Relaxed point defects in AlIrCl6 (C2)

Each is one defect in a periodic cell, named by the atoms that it adds and removes. Nearby atoms may have rearranged, and its site needn't be the most stable one. Unless it was free, the lattice is the bulk crystal's, which may come from another functional.

One Cl vacancy (Al6Cl35Ir6, charge -1), loosely relaxed in r2SCAN+rVV10:
47
Lattice="0 -10.309 0 8.932 -5.1545 0.008 -3.8349 0 11.4794" pbc="T T T"
Ir 2.935 -11.978 0.05
Ir 6.02 -6.83 0.045
Al 2.899 -5.259 0.075
Cl 6.988 -12.074 1.191
Cl 4.142 -10.39 1.288
Cl 6.932 -8.612 1.306
Cl 7.013 -5.106 1.313
Cl 4.084 -6.79 1.378
Cl 1.079 -5.736 1.409
Cl 3.671 -3.463 1.417
Cl 1.056 -1.215 1.394
Cl 6.137 -13.758 4.422
Cl 3.007 -11.91 4.426
Cl -0.012 -10.38 4.431
Cl 5.952 -10.394 4.428
Cl 3.164 -8.612 4.413
Cl 0.022 -6.771 4.428
Cl 5.984 -6.759 4.418
Cl 2.972 -5.236 4.428
Cl 0.193 -3.46 4.396
Ir 4.037 -6.873 5.735
Al 1.054 -5.156 5.734
Al 7.006 -5.15 5.744
Ir 1.053 -1.716 5.729
Ir 7.01 -12.024 5.75
Al 4.034 -10.303 5.751
Cl 5.098 -5.245 7.049
Cl -0.895 -1.615 7.046
Cl 5.068 -11.905 7.062
Cl 2.111 -10.399 7.051
Cl -1.061 -8.612 7.069
Cl 4.899 -8.604 7.068
Cl 2.094 -6.757 7.06
Cl -0.855 -5.238 7.056
Cl 1.916 -3.455 7.055
Cl 4.098 -13.731 9.799
Cl 3.972 -10.286 10.033
Cl 1.018 -11.959 10.149
Cl -1.851 -10.304 10.182
Cl 1.255 -8.543 10.201
Cl -1.837 -6.915 10.184
Cl 4.134 -6.641 10.239
Cl 1.017 -5.204 10.26
Cl -1.893 -3.479 10.341
Al 2.244 -10.342 11.384
Al -3.825 -9.845 11.446
Ir -3.789 -7.315 11.447

One Al vacancy (Al5Cl36Ir6, charge -3), loosely relaxed in r2SCAN+rVV10:
47
Lattice="0 -10.309 0 8.932 -5.1545 0.008 -3.8349 0 11.4794" pbc="T T T"
Ir 8.929 -12.02 0.009
Ir 5.951 -6.872 0.015
Al 2.975 -5.15 0.071
Cl 6.962 -11.913 1.286
Cl 4.046 -10.377 1.276
Cl 6.824 -8.628 1.308
Cl 1.054 -5.186 1.348
Cl 0.873 -8.45 1.441
Cl 3.959 -6.786 1.358
Cl 6.876 -5.3 1.436
Cl 3.886 -3.472 1.36
Cl 1.152 -1.697 1.406
Cl 6.161 -13.772 4.412
Cl 3.022 -11.912 4.423
Cl -0.015 -10.414 4.413
Cl 5.952 -10.394 4.429
Cl 3.169 -8.62 4.424
Cl 0.03 -6.762 4.414
Cl 5.97 -6.769 4.433
Cl 2.982 -5.245 4.442
Cl 0.198 -3.472 4.409
Al 4.038 -10.319 5.749
Ir -1.918 -6.878 5.739
Al 1.058 -5.165 5.738
Al 7.013 -5.166 5.747
Ir 1.06 -1.727 5.726
Ir 4.037 -6.881 5.76
Cl 2.115 -10.399 7.045
Cl -0.876 -1.62 7.049
Cl 5.065 -11.921 7.07
Cl -1.067 -8.619 7.076
Cl 4.897 -8.627 7.08
Cl 2.072 -6.763 7.061
Cl 5.113 -5.26 7.074
Cl -0.855 -5.241 7.058
Cl 1.926 -3.467 7.064
Cl 4.21 -13.602 10.053
Cl 1.133 -11.936 10.128
Cl -1.778 -10.455 10.051
Cl 4.04 -10.335 10.143
Cl 1.207 -8.625 10.13
Cl 3.941 -6.84 10.084
Cl -1.871 -6.758 10.203
Cl 1.047 -5.223 10.212
Cl -1.734 -3.474 10.186
Al 2.117 -10.304 11.418
Ir -0.857 -1.717 11.472

One Al vacancy (Al5Cl36Ir6, charge -2, atomic moments summing to 0.9 μB), loosely relaxed in r2SCAN+rVV10:
47
Lattice="0 -10.309 0 8.932 -5.1545 0.008 -3.8349 0 11.4794" pbc="T T T"
Ir 8.93 -12.045 0.012
Ir 5.976 -6.854 0.016
Al 2.975 -5.152 0.036
Cl 6.971 -11.914 1.308
Cl 4.034 -10.378 1.292
Cl 6.826 -8.614 1.326
Cl 3.97 -6.788 1.326
Cl 1.057 -5.191 1.318
Cl 3.877 -3.465 1.333
Cl 0.881 -8.464 1.414
Cl 6.883 -5.28 1.4
Cl 1.129 -1.692 1.362
Cl 6.155 -13.772 4.417
Cl 3.016 -11.917 4.422
Cl -0.013 -10.415 4.416
Cl 5.954 -10.398 4.431
Cl 3.167 -8.621 4.422
Cl 0.027 -6.765 4.421
Cl 5.971 -6.772 4.432
Cl 2.979 -5.249 4.435
Cl 0.196 -3.47 4.411
Al 4.035 -10.318 5.747
Ir -1.918 -6.879 5.74
Al 1.06 -5.164 5.74
Al 7.014 -5.168 5.747
Ir 1.061 -1.728 5.731
Ir 4.036 -6.882 5.755
Cl 5.067 -11.924 7.065
Cl 2.118 -10.404 7.052
Cl -1.061 -8.618 7.072
Cl 4.898 -8.625 7.077
Cl 2.079 -6.766 7.062
Cl 5.11 -5.26 7.07
Cl -0.857 -5.245 7.057
Cl 1.928 -3.467 7.066
Cl -0.876 -1.623 7.05
Cl 4.196 -13.618 10.093
Cl -1.789 -10.443 10.08
Cl 3.962 -6.834 10.116
Cl 1.125 -11.936 10.16
Cl 4.04 -10.342 10.174
Cl 1.215 -8.617 10.158
Cl -1.881 -6.764 10.184
Cl 1.058 -5.224 10.193
Cl -1.731 -3.465 10.165
Al 2.118 -10.302 11.454
Ir -0.878 -1.703 11.47

One Ir vacancy (Al6Cl36Ir5, charge -3), loosely relaxed in r2SCAN+rVV10:
47
Lattice="0 -10.309 0 8.932 -5.1545 0.008 -3.8349 0 11.4794" pbc="T T T"
Ir 5.953 -6.876 0.032
Al 2.791 -5.263 0.012
Cl 4.009 -10.365 1.268
Cl 4.012 -6.779 1.344
Cl 7.005 -5.237 1.333
Cl 3.896 -3.45 1.275
Cl 1.021 -1.66 1.259
Cl 6.896 -11.871 1.432
Cl 6.831 -8.604 1.355
Cl 0.856 -8.728 1.469
Cl 1.16 -5.197 1.456
Cl 6.146 -13.763 4.424
Cl 3.005 -11.904 4.426
Cl -0.008 -10.395 4.427
Cl 3.165 -8.616 4.434
Cl 5.988 -6.762 4.431
Cl 0.019 -6.747 4.406
Cl 2.981 -5.255 4.418
Cl 0.204 -3.449 4.395
Cl 5.936 -10.383 4.452
Al -1.918 -10.298 5.74
Ir -1.917 -6.864 5.74
Al 1.06 -5.155 5.715
Ir 1.058 -1.717 5.738
Al 4.036 -10.31 5.773
Ir 4.041 -6.872 5.75
Cl -0.839 -5.229 7.036
Cl 5.076 -11.907 7.078
Cl 2.118 -10.409 7.071
Cl -1.051 -8.609 7.066
Cl 4.891 -8.606 7.095
Cl 2.091 -6.754 7.059
Cl 5.106 -5.242 7.062
Cl 1.931 -3.463 7.056
Cl -0.891 -1.612 7.054
Cl 4.255 -13.879 10.017
Cl 3.944 -10.34 10.044
Cl 1.089 -11.929 10.142
Cl -1.801 -6.709 10.055
Cl -1.735 -3.452 10.14
Cl -1.9 -10.394 10.151
Cl 1.196 -8.601 10.217
Cl 4.077 -6.81 10.224
Cl 1.091 -5.21 10.221
Al 2.306 -10.417 11.482
Al -3.832 -10.096 11.478
Ir -0.852 -1.722 11.456

One Ir vacancy (Al6Cl36Ir5, charge -2, atomic moments summing to 0.9 μB), loosely relaxed in r2SCAN+rVV10:
47
Lattice="0 -10.309 0 8.932 -5.1545 0.008 -3.8349 0 11.4794" pbc="T T T"
Al 6.145 -10.432 0.024
Al 0.007 -10.066 0.005
Ir 5.963 -6.878 0.029
Cl 3.997 -10.367 1.264
Cl 4.033 -6.763 1.344
Cl 7.013 -5.247 1.338
Cl 3.867 -3.447 1.263
Cl 1.032 -1.658 1.253
Cl 6.889 -11.895 1.429
Cl 6.833 -8.597 1.36
Cl 1.16 -5.188 1.433
Cl 0.88 -8.731 1.466
Cl 6.145 -13.762 4.425
Cl 3.005 -11.906 4.424
Cl -0.007 -10.396 4.427
Cl 3.166 -8.614 4.431
Cl 5.987 -6.762 4.432
Cl 0.021 -6.749 4.409
Cl 2.983 -5.25 4.423
Cl 0.201 -3.449 4.397
Cl 5.939 -10.383 4.45
Al -1.917 -10.297 5.74
Ir -1.917 -6.864 5.741
Al 1.058 -5.156 5.718
Ir 1.059 -1.718 5.738
Al 4.038 -10.309 5.769
Ir 4.041 -6.872 5.75
Cl -0.841 -5.228 7.037
Cl 5.074 -11.908 7.076
Cl 2.116 -10.405 7.066
Cl -1.051 -8.609 7.067
Cl 4.893 -8.604 7.094
Cl 2.091 -6.756 7.061
Cl 5.106 -5.242 7.062
Cl 1.93 -3.461 7.058
Cl -0.89 -1.613 7.054
Cl 4.246 -13.871 10.028
Cl -1.785 -6.743 10.047
Cl 1.062 -11.914 10.141
Cl -1.906 -10.404 10.149
Cl 3.935 -10.333 10.067
Cl -1.73 -3.456 10.129
Cl 1.221 -8.595 10.227
Cl 4.058 -6.796 10.222
Cl 1.106 -5.202 10.237
Al -1.06 -5.287 11.465
Ir -0.861 -1.731 11.456

One interstitial Cl atom (Al6Cl37Ir6, charge +1), loosely relaxed in r2SCAN+rVV10:
49
Lattice="0 -10.309 0 8.932 -5.1545 0.008 -3.8349 0 11.4794" pbc="T T T"
Cl 0.765 -8.586 0.988
Cl 6.933 -11.906 1.217
Cl 3.99 -10.43 1.229
Cl 6.736 -8.607 1.226
Cl 3.976 -6.707 1.215
Cl 0.977 -5.214 1.188
Cl 6.977 -5.244 1.16
Cl 3.766 -3.441 1.24
Cl 0.936 -1.584 1.182
Cl 1.967 -8.538 2.855
Cl 0.216 -3.453 4.446
Cl 6.169 -13.768 4.491
Cl 3.04 -11.898 4.486
Cl -0.013 -10.434 4.462
Cl 5.956 -10.425 4.543
Cl 3.449 -8.586 4.516
Cl -0.007 -6.717 4.481
Cl 6.014 -6.733 4.475
Cl 3.009 -5.231 4.484
Ir 1.077 -12.035 5.78
Al -1.88 -10.305 5.799
Ir -1.891 -6.891 5.829
Ir 4.086 -6.833 5.815
Al 1.06 -5.131 5.795
Al 4.118 -10.472 5.942
Cl 2.135 -10.379 7.076
Cl -0.984 -8.631 7.12
Cl 4.933 -8.622 7.147
Cl 2.102 -6.771 7.075
Cl -0.841 -5.234 7.117
Cl 5.123 -5.227 7.133
Cl 1.948 -3.454 7.116
Cl -0.872 -1.634 7.089
Cl 5.109 -12.028 7.202
Cl 4.136 -13.762 10.02
Cl -2.007 -10.421 10.033
Cl 3.938 -10.358 10.046
Cl 3.947 -6.869 9.967
Cl -1.952 -6.719 10.043
Cl -1.795 -3.443 10.041
Cl 1.024 -11.926 10.077
Cl 1.117 -8.618 10.076
Cl 1 -5.226 10.055
Al 4.946 -5.318 11.216
Ir 5.013 -11.967 11.331
Al 2.03 -10.304 11.386
Ir 2.036 -6.88 11.354
Al -0.909 -5.117 11.364
Ir -0.931 -1.72 11.375

One interstitial Cl atom (Al6Cl37Ir6, charge -1), loosely relaxed in r2SCAN+rVV10:
49
Lattice="0 -10.309 0 8.932 -5.1545 0.008 -3.8349 0 11.4794" pbc="T T T"
Al 8.898 -15.316 0.008
Ir 2.96 -11.874 0.017
Al 5.903 -10.15 0.014
Cl 0.891 -4.856 0.974
Cl 3.994 -6.597 1.23
Cl 6.966 -11.752 1.308
Cl 6.768 -8.458 1.335
Cl 0.805 -8.445 1.265
Cl 6.98 -5.107 1.324
Cl 3.797 -3.337 1.315
Cl 1.012 -1.445 1.337
Cl 4.01 -10.252 1.362
Cl 1.946 -6.385 3.265
Cl 3.077 -11.982 4.547
Cl 0.076 -10.487 4.534
Cl 0.368 -3.6 4.478
Cl 5.977 -10.548 4.633
Cl 3.362 -8.679 4.617
Cl -0.243 -7.073 4.613
Cl 6.181 -13.938 4.654
Cl 6.162 -6.898 4.652
Cl 3.527 -4.887 5.071
Al 1.333 -5.532 5.264
Al -1.769 -10.418 5.932
Al 4.081 -10.418 5.938
Ir 1.142 -1.844 5.869
Ir -1.977 -7.013 6.007
Ir 4.237 -6.936 5.99
Cl 2.14 -6.825 7.036
Cl -0.777 -5.354 7.112
Cl 2.101 -10.442 7.151
Cl -0.771 -1.746 7.193
Cl 4.961 -12.014 7.316
Cl 4.966 -8.76 7.275
Cl -0.986 -8.717 7.29
Cl 1.914 -3.456 7.332
Cl 5.347 -5.444 7.4
Cl -1.672 -3.241 10.049
Cl 3.922 -10.26 10.105
Cl -1.946 -6.599 10.089
Cl 1.052 -5.097 10.13
Cl 4.163 -13.662 10.157
Cl 1.062 -11.762 10.192
Cl -1.912 -10.215 10.214
Cl 1.202 -8.463 10.151
Cl 4.087 -6.651 10.182
Ir 5.032 -11.861 11.402
Al -0.899 -4.981 11.387
Ir 2.098 -6.722 11.451

One interstitial Al atom (Al7Cl36Ir6, charge +3), loosely relaxed in r2SCAN+rVV10:
49
Lattice="0 -10.309 0 8.932 -5.1545 0.008 -3.8349 0 11.4794" pbc="T T T"
Ir 2.983 -1.784 0.02
Al 5.841 -10.187 0.177
Al 0.12 -0.24 0.169
Cl 6.968 -11.891 1.203
Cl 0.83 -8.615 1.228
Cl 6.909 -8.577 1.323
Cl 4.051 -6.78 1.311
Cl 1.078 -5.325 1.282
Cl 7.07 -5.182 1.251
Cl 3.899 -3.503 1.307
Cl 3.973 -10.422 1.384
Cl 1.143 -1.775 1.427
Cl 6.03 -10.423 4.35
Cl -0.075 -6.917 4.301
Cl 6.1 -13.809 4.435
Cl -0.011 -10.472 4.444
Cl 3.088 -8.572 4.414
Cl 5.948 -6.774 4.425
Cl 3.026 -11.881 4.528
Cl 2.932 -5.18 4.49
Cl 0.233 -3.458 4.505
Al 4.159 -10.184 5.554
Al 0.949 -5.388 5.565
Ir 7.02 -12.092 5.718
Ir 4.006 -6.844 5.743
Ir 1.056 -12.015 5.828
Al 6.979 -5.202 5.757
Cl 4.901 -8.603 7.015
Cl 2.052 -6.724 7.045
Cl -0.816 -5.274 7.007
Cl 5.039 -11.795 7.116
Cl -1.061 -8.644 7.06
Cl 5.083 -5.257 7.086
Cl -0.912 -1.646 7.098
Cl 2.091 -10.391 7.223
Cl 2.062 -3.236 7.333
Al 3.085 -12.003 8.606
Cl 4.091 -13.548 9.885
Cl 4.075 -10.39 9.993
Cl 1.115 -11.786 10.092
Cl -1.858 -6.8 10.111
Cl 1.085 -5.257 10.133
Cl -1.951 -10.429 10.205
Cl 1.265 -8.6 10.201
Cl 4.113 -6.722 10.171
Cl -1.704 -3.491 10.151
Ir 5.104 -12.021 11.384
Ir 2.162 -6.844 11.476
Al -0.814 -5.204 11.46

One interstitial Al atom (Al7Cl36Ir6, charge +2, atomic moments summing to 0.9 μB), loosely relaxed in r2SCAN+rVV10:
49
Lattice="0 -10.309 0 8.932 -5.1545 0.008 -3.8349 0 11.4794" pbc="T T T"
Ir 2.974 -1.785 0.022
Al 5.869 -10.211 0.14
Al 0.117 -0.244 0.174
Cl 6.976 -11.896 1.225
Cl 0.828 -8.621 1.231
Cl 7.043 -5.177 1.241
Cl 6.884 -8.579 1.332
Cl 4.039 -6.783 1.305
Cl 1.086 -5.311 1.291
Cl 3.897 -3.506 1.312
Cl 4.002 -10.423 1.357
Cl 1.069 -1.738 1.488
Cl 0.014 -6.882 4.224
Cl 6.104 -13.813 4.427
Cl -0.016 -10.463 4.435
Cl 5.996 -10.424 4.38
Cl 3.111 -8.575 4.412
Cl 5.96 -6.779 4.433
Cl 3.02 -11.889 4.513
Cl 2.962 -5.168 4.505
Cl 0.238 -3.465 4.498
Al 4.132 -10.21 5.596
Al 0.949 -5.398 5.552
Ir -1.895 -6.943 5.703
Ir 4.016 -6.85 5.747
Ir 1.051 -12.011 5.809
Al 6.982 -5.18 5.754
Cl 4.9 -8.609 7.034
Cl 2.058 -6.736 7.04
Cl -0.803 -5.277 7.003
Cl -1.048 -8.655 7.057
Cl 5.085 -5.256 7.091
Cl -0.916 -1.645 7.083
Cl 4.948 -11.821 7.177
Cl 2.064 -10.341 7.156
Cl 2.031 -3.254 7.309
Al 3.083 -11.995 8.602
Cl 4.122 -13.56 9.91
Cl 1.201 -11.82 10.044
Cl 4.089 -10.341 10.068
Cl -1.856 -6.793 10.12
Cl 1.083 -5.258 10.128
Cl -1.707 -3.497 10.146
Cl -1.967 -10.43 10.204
Cl 1.261 -8.608 10.186
Cl 4.105 -6.735 10.175
Ir 5.111 -12.011 11.408
Ir 2.149 -6.851 11.472
Al -0.817 -5.183 11.461

One interstitial Ir atom (Al6Cl36Ir7, charge +3), loosely relaxed in r2SCAN+rVV10:
49
Lattice="0 -10.309 0 8.932 -5.1545 0.008 -3.8349 0 11.4794" pbc="T T T"
Ir 0.021 -6.818 0.016
Al 5.823 -10.472 0.184
Al 0.086 -10.069 0.183
Cl 6.994 -5.267 1.248
Cl 3.891 -10.348 1.322
Cl 6.744 -8.673 1.258
Cl 4.004 -6.705 1.307
Cl 1.027 -5.143 1.272
Cl 3.787 -3.413 1.323
Cl 0.897 -1.581 1.261
Cl 7.004 -11.954 1.387
Cl 0.894 -8.417 1.448
Cl 0.165 -3.254 4.292
Cl 6.21 -13.714 4.425
Cl 2.992 -11.943 4.359
Cl 6.108 -10.344 4.42
Cl 5.989 -6.69 4.433
Cl 0.04 -10.29 4.466
Cl 3.256 -8.666 4.489
Cl 0.172 -6.729 4.475
Cl 3.007 -5.261 4.497
Al 4.177 -10.465 5.562
Al 0.98 -4.906 5.551
Ir 1.043 -11.969 5.721
Ir -1.797 -6.855 5.741
Al -1.912 -10.242 5.765
Ir 4.096 -6.89 5.793
Cl 5.168 -11.929 7.006
Cl -0.72 -5.221 7.035
Cl 1.936 -3.451 7.022
Cl -1.003 -8.586 7.108
Cl 5.104 -5.22 7.096
Cl -0.866 -1.572 7.058
Cl 2.377 -10.532 7.162
Cl 4.991 -8.614 7.175
Cl 2.226 -7.08 7.203
Ir 3.086 -8.719 8.611
Cl 1.183 -8.62 10.048
Cl 3.943 -7.077 10.024
Cl 3.788 -10.537 10.062
Cl 1.059 -5.229 10.129
Cl -1.766 -3.437 10.109
Cl 4.227 -13.766 10.203
Cl 0.997 -11.934 10.217
Cl -2.044 -10.381 10.181
Cl -1.905 -6.728 10.156
Ir 2.068 -6.893 11.437
Al -0.859 -5.095 11.452
Ir -0.969 -1.707 11.476

One interstitial Ir atom (Al6Cl36Ir7, charge +2, atomic moments summing to 0.9 μB), loosely relaxed in r2SCAN+rVV10:
49
Lattice="0 -10.309 0 8.932 -5.1545 0.008 -3.8349 0 11.4794" pbc="T T T"
Ir 0.019 -6.896 0.049
Al 5.914 -10.476 0.147
Al 0.122 -10.124 0.183
Cl 0.939 -1.656 1.234
Cl 3.956 -10.398 1.302
Cl 6.754 -8.675 1.304
Cl 4.008 -6.734 1.338
Cl 7.026 -5.306 1.261
Cl 1.042 -5.206 1.296
Cl 3.816 -3.451 1.311
Cl 7.002 -11.998 1.402
Cl 0.941 -8.539 1.489
Cl 6.199 -13.704 4.399
Cl 2.987 -11.918 4.388
Cl 6.047 -10.315 4.42
Cl 0.096 -6.683 4.402
Cl 6.014 -6.701 4.421
Cl 3.008 -5.192 4.423
Cl 0.194 -3.323 4.37
Cl 0.038 -10.311 4.452
Cl 3.198 -8.617 4.482
Al 4.13 -10.402 5.599
Ir 1.039 -11.974 5.742
Al -1.901 -10.231 5.735
Ir -1.838 -6.826 5.72
Ir 4.074 -6.813 5.732
Al 1.042 -5.025 5.666
Cl 5.146 -11.89 7.019
Cl 2.128 -6.739 7.046
Cl -0.806 -5.181 7.034
Cl 5.107 -5.166 7.043
Cl -0.998 -8.556 7.067
Cl 4.892 -8.539 7.137
Cl 1.926 -3.419 7.06
Cl -0.882 -1.549 7.07
Cl 2.339 -10.503 7.188
Ir 3.006 -8.664 8.572
Cl 3.912 -7.046 10.003
Cl 1.167 -8.653 10.089
Cl 1.049 -5.266 10.145
Cl -1.745 -3.476 10.108
Cl 4.238 -13.826 10.216
Cl 1.061 -11.955 10.196
Cl 3.937 -10.48 10.178
Cl -2.005 -10.416 10.167
Cl -1.902 -6.78 10.179
Ir 2.07 -6.919 11.458
Al -0.871 -5.147 11.466
Ir -0.916 -1.744 11.455

Cl in place of one Al atom (Al5Cl37Ir6, charge -2), loosely relaxed in r2SCAN+rVV10:
48
Lattice="0 -10.309 0 8.932 -5.1545 0.008 -3.8349 0 11.4794" pbc="T T T"
Ir 5.817 -6.898 0.049
Ir -0.013 -6.825 0.042
Al 5.981 -10.328 0.066
Al 2.932 -5.138 0.131
Ir 3.084 -12.013 0.159
Cl 6.904 -5.295 1.289
Cl 7.003 -11.903 1.387
Cl 6.8 -8.584 1.364
Cl 0.861 -8.469 1.411
Cl 3.94 -6.759 1.446
Cl 1.053 -5.183 1.42
Cl 3.909 -3.495 1.44
Cl 4.136 -10.418 1.493
Cl 1.24 -1.689 1.557
Cl 6.184 -13.717 4.361
Cl 0.013 -10.383 4.399
Cl 5.961 -10.351 4.447
Cl 3.164 -8.618 4.414
Cl 0.018 -6.72 4.384
Cl 5.977 -6.734 4.38
Cl 2.963 -5.214 4.388
Cl 0.183 -3.42 4.408
Cl 3.035 -11.911 4.47
Al 7.023 -15.431 5.677
Ir 1.06 -12.004 5.74
Ir -1.909 -6.842 5.726
Ir 4.033 -6.844 5.693
Al 1.044 -5.121 5.698
Al 4.045 -10.294 5.763
Cl 5.079 -5.154 6.936
Cl -1.048 -8.597 7.039
Cl 4.914 -8.562 7.049
Cl 2.054 -6.751 6.97
Cl -0.908 -1.578 7.031
Cl 5.093 -11.882 7.08
Cl 2.125 -10.382 7.074
Cl -0.848 -5.218 7.052
Cl 1.915 -3.45 7.063
Cl 3.483 -7.141 9.821
Cl 4.146 -13.451 10.012
Cl 5.366 -6.04 10.048
Cl 4.025 -10.268 10.23
Cl -1.904 -6.698 10.22
Cl 0.962 -5.243 10.234
Cl 1.195 -11.974 10.26
Cl -1.533 -10.268 10.304
Cl 1.036 -8.717 10.266
Cl -1.678 -3.41 10.29

Cl in place of one Al atom (Al5Cl37Ir6, charge -4), loosely relaxed in r2SCAN+rVV10:
48
Lattice="0 -10.309 0 8.932 -5.1545 0.008 -3.8349 0 11.4794" pbc="T T T"
Al 2.87 -5.088 0.044
Ir 5.718 -6.883 0.125
Cl 6.911 -11.842 1.248
Cl 3.972 -10.384 1.314
Cl 0.802 -8.265 1.286
Cl 3.662 -6.852 1.296
Cl 0.958 -5.079 1.319
Cl 3.865 -3.48 1.339
Cl 6.604 -8.609 1.437
Cl 1.247 -1.849 1.541
Cl 6.343 -5.411 1.791
Cl 6.235 -13.933 4.373
Cl 3.144 -11.967 4.42
Cl 0.067 -10.459 4.396
Cl 6.057 -10.442 4.404
Cl 3.273 -8.697 4.441
Cl 0.178 -6.817 4.383
Cl 3.066 -5.258 4.428
Cl 0.286 -3.534 4.406
Cl 6.122 -6.942 4.576
Ir 1.176 -12.084 5.719
Ir -1.803 -6.927 5.7
Al 1.168 -5.218 5.731
Al 4.169 -10.377 5.757
Ir 4.15 -6.948 5.812
Al -1.82 -0.063 5.752
Cl 5.18 -12.001 7.009
Cl -0.94 -8.668 7.048
Cl 2.244 -10.447 7.055
Cl 2.164 -6.821 7.072
Cl 5.244 -5.309 7.128
Cl -0.676 -5.236 7.082
Cl 2.08 -3.53 7.055
Cl -0.73 -1.663 7.07
Cl 5.035 -8.769 7.157
Cl 4.02 -13.06 9.665
Cl -1.59 -10.474 9.909
Cl 1.043 -8.602 10.148
Cl -1.997 -6.582 10.071
Cl 1.127 -11.923 10.153
Cl 3.932 -10.037 10.208
Cl 3.74 -6.892 10.224
Cl 0.964 -5.216 10.245
Cl -1.761 -3.411 10.151
Cl 4.789 -15.266 11.445
Ir 4.982 -11.809 11.368
Al 2 -10.24 11.441
Ir -0.858 -1.716 11.473

Cl in place of one Al atom (Al5Cl37Ir6, charge -1, atomic moments summing to 0.9 μB), loosely relaxed in r2SCAN+rVV10:
48
Lattice="0 -10.309 0 8.932 -5.1545 0.008 -3.8349 0 11.4794" pbc="T T T"
Ir 5.826 -6.903 0.027
Al 5.972 -10.32 0.097
Ir -0.01 -6.883 0.061
Al 2.959 -5.134 0.095
Ir 3.082 -12.013 0.161
Cl 6.925 -5.29 1.227
Cl 7.005 -11.917 1.408
Cl 6.807 -8.574 1.367
Cl 0.859 -8.48 1.406
Cl 3.947 -6.744 1.427
Cl 1.039 -5.183 1.37
Cl 3.921 -3.5 1.413
Cl 4.143 -10.434 1.509
Cl 1.242 -1.654 1.526
Cl 6.175 -13.714 4.367
Cl 0.009 -10.377 4.403
Cl 5.959 -10.349 4.444
Cl 3.158 -8.61 4.405
Cl 0.013 -6.716 4.39
Cl 5.973 -6.727 4.377
Cl 2.952 -5.208 4.383
Cl 0.179 -3.412 4.409
Cl 3.028 -11.909 4.467
Al 7.017 -15.428 5.685
Ir 1.057 -11.996 5.745
Ir -1.913 -6.839 5.727
Ir 4.025 -6.839 5.687
Al 1.041 -5.113 5.706
Al 4.038 -10.285 5.755
Cl 5.069 -5.154 6.937
Cl -1.054 -8.591 7.043
Cl 4.913 -8.556 7.041
Cl 2.055 -6.747 6.975
Cl -0.91 -1.571 7.039
Cl 5.088 -11.876 7.076
Cl 2.126 -10.374 7.078
Cl -0.856 -5.212 7.052
Cl 1.911 -3.44 7.068
Cl 3.511 -7.184 9.831
Cl 5.352 -6.032 10.049
Cl 4.128 -13.468 10.094
Cl -1.906 -6.724 10.222
Cl 0.97 -5.264 10.193
Cl 1.192 -11.961 10.269
Cl -1.536 -10.25 10.342
Cl 4.06 -10.295 10.281
Cl 1.049 -8.73 10.271
Cl -1.673 -3.403 10.272

Cl in place of one Ir atom (Al6Cl37Ir5, charge -2), loosely relaxed in r2SCAN+rVV10:
48
Lattice="0 -10.309 0 8.932 -5.1545 0.008 -3.8349 0 11.4794" pbc="T T T"
Al 2.785 -5.263 0.038
Al 0.04 -10.328 0.147
Ir 5.892 -6.889 0.111
Ir 2.952 -1.732 0.053
Al 5.936 -10.333 0.196
Cl 0.745 -8.676 1.312
Cl 3.892 -3.454 1.324
Cl 3.886 -10.351 1.392
Cl 3.969 -6.751 1.414
Cl 6.994 -5.255 1.364
Cl 1.124 -5.198 1.438
Cl 0.994 -1.737 1.365
Cl 6.823 -11.815 1.488
Cl 6.721 -8.582 1.507
Cl 6.249 -13.73 4.376
Cl 3.086 -11.887 4.419
Cl 0.098 -10.366 4.405
Cl 6.027 -10.336 4.432
Cl 3.228 -8.585 4.421
Cl 0.124 -6.711 4.382
Cl 6.067 -6.736 4.408
Cl 3.063 -5.207 4.417
Cl 0.281 -3.411 4.4
Ir 1.146 -11.995 5.737
Al -1.818 -10.264 5.693
Al 4.121 -10.277 5.734
Ir -1.821 -6.831 5.696
Ir 4.121 -6.842 5.724
Al 1.14 -5.124 5.708
Cl 5.175 -11.891 7.009
Cl -0.958 -8.577 7.026
Cl -0.76 -5.205 7.018
Cl 5.207 -5.21 6.999
Cl -0.809 -1.568 7.038
Cl 2.218 -10.375 7.068
Cl 4.986 -8.575 7.065
Cl 2.181 -6.72 7.055
Cl 2.003 -3.428 7.063
Cl 4.07 -14.477 9.816
Cl 4.074 -12.285 9.949
Cl -1.74 -6.702 10.041
Cl 1.035 -11.863 10.23
Cl -1.964 -10.451 10.198
Cl 3.938 -10.022 10.23
Cl -1.701 -3.445 10.162
Cl 1.095 -8.617 10.336
Cl 4.036 -6.978 10.31
Cl 1.072 -5.231 10.269

Cl in place of one Ir atom (Al6Cl37Ir5, charge -4), loosely relaxed in r2SCAN+rVV10:
48
Lattice="0 -10.309 0 8.932 -5.1545 0.008 -3.8349 0 11.4794" pbc="T T T"
Al 2.241 -5.647 0.004
Al 0.019 -10.237 0.051
Cl 0.387 -6.583 0.145
Ir 2.992 -1.788 0.055
Cl 3.897 -10.282 1.21
Cl 3.929 -6.728 1.195
Cl 6.739 -8.608 1.308
Cl 6.982 -5.303 1.313
Cl 0.988 -1.793 1.282
Cl 6.721 -11.723 1.52
Cl 4.156 -3.214 1.47
Cl 0.857 -9.055 1.709
Cl 1.62 -4.767 1.989
Cl 0.019 -6.71 4.344
Cl 6.126 -13.769 4.395
Cl 2.966 -11.884 4.394
Cl -0.052 -10.41 4.413
Cl 5.89 -10.372 4.407
Cl 3.145 -8.581 4.438
Cl 5.97 -6.764 4.444
Cl 0.165 -3.424 4.399
Cl 3.029 -5.232 4.48
Al 6.992 -15.446 5.739
Ir 7.005 -12.004 5.687
Al 4.008 -10.309 5.75
Al 1.061 -5.134 5.691
Ir 1.031 -1.704 5.736
Ir 4.035 -6.87 5.793
Cl -0.87 -5.16 6.92
Cl 5.061 -11.922 7.032
Cl 2.09 -10.384 7.041
Cl -1.041 -8.598 6.995
Cl 4.903 -8.655 7.1
Cl 2.063 -6.728 7.072
Cl 5.115 -5.238 7.091
Cl 1.909 -3.441 7.063
Cl -0.912 -1.594 7.071
Cl -1.318 -6.721 9.549
Cl 3.685 -10.273 9.793
Cl 4.317 -14.044 10.02
Cl -1.962 -10.554 10.146
Cl 1.331 -5.118 10.094
Cl 1.047 -11.966 10.169
Cl 1.119 -8.592 10.157
Cl 4.082 -6.935 10.224
Cl -1.695 -3.632 10.322
Al 2.209 -10.374 11.428
Ir 2.077 -6.865 11.421
